Crystal record: Fr5HF4 (I4/m)

The starting structure is a guess, made by putting other elements into another crystal's structure, with its cell estimated from like compounds, by learned potentials and a fit to DFT's volumes.

How was it computed?
Structure relaxed by HSE06 in our DFT code. Also run on that structure: the hybrid HSE12+SOC (our DFT code). Relaxed separately: r2SCAN (our DFT code) and r2SCAN+D4+SOC (our DFT code).

Computing times, on virtual CPUs of a shared AMD EPYC server
Method | k-points | One run
HSE06 (our DFT code) | 5×5×5 | 96 s on 8 CPUs
HSE06 (VASP) | 3×3×3 | not given
r2SCAN (our DFT code) | 5×5×5 | 66 s on 1 CPU
TASK (VASP) | 5×5×5 | not given
r2SCAN+D4+SOC (our DFT code) | 5×5×5 | 80 s on 2 CPUs
HSE12+SOC (our DFT code) | 3×3×3 | 4.4 min on 8 CPUs
One run is the wall time to compute the 10-atom cell from scratch, at fixed geometry with those k-points, plus any analysis of its bands, orbitals and charges, which differs between methods. Semilocal runs correct the energies, forces and stresses of HSE06 (VASP) and HSE12+SOC (our DFT code) for a coarse k-mesh, and a single run's time leaves them out.

HSE12 is a refit of the screened hybrid HSE06, with more exact exchange.

What does the calculation predict?
Band gap (eV): HSE06 gives 3.77, r2SCAN gives 3.22, r2SCAN+D4+SOC gives 3.23, HSE12+SOC gives 4.04
Formation energy (eV/atom): HSE06 gives −2.097, r2SCAN gives −2.252, r2SCAN+D4+SOC gives −2.289
Volume per atom (Å³): HSE06 gives 30.74, r2SCAN gives 30.00, r2SCAN+D4+SOC gives 29.51
Harmonic-mean electron mass (m_e): r2SCAN gives 0.604, HSE12+SOC gives 0.598

In HSE06 the gap is indirect. TASK in the program VASP disagrees on the band gap, giving 5.42 eV.

What is known of its stability?
At 0 K, PBEsol in our DFT code finds no imaginary vibration at the zone centre.

Where are the atoms?
The crystal is tetragonal (I4/m). Its primitive cell in extended XYZ format, in Å:
10
Lattice="-4.9524 4.9524 3.1334 4.9524 -4.9524 3.1334 4.9524 4.9524 -3.1334" pbc="T T T"
H 0 0 3.133
F 6.933 1.015 0
F -1.981 3.937 3.133
F 1.015 2.972 0
F 3.937 1.981 3.133
Fr 0 0 0
Fr 3.922 1.924 0
Fr 1.031 3.028 3.133
Fr 1.924 5.983 0
Fr 3.028 -1.031 3.133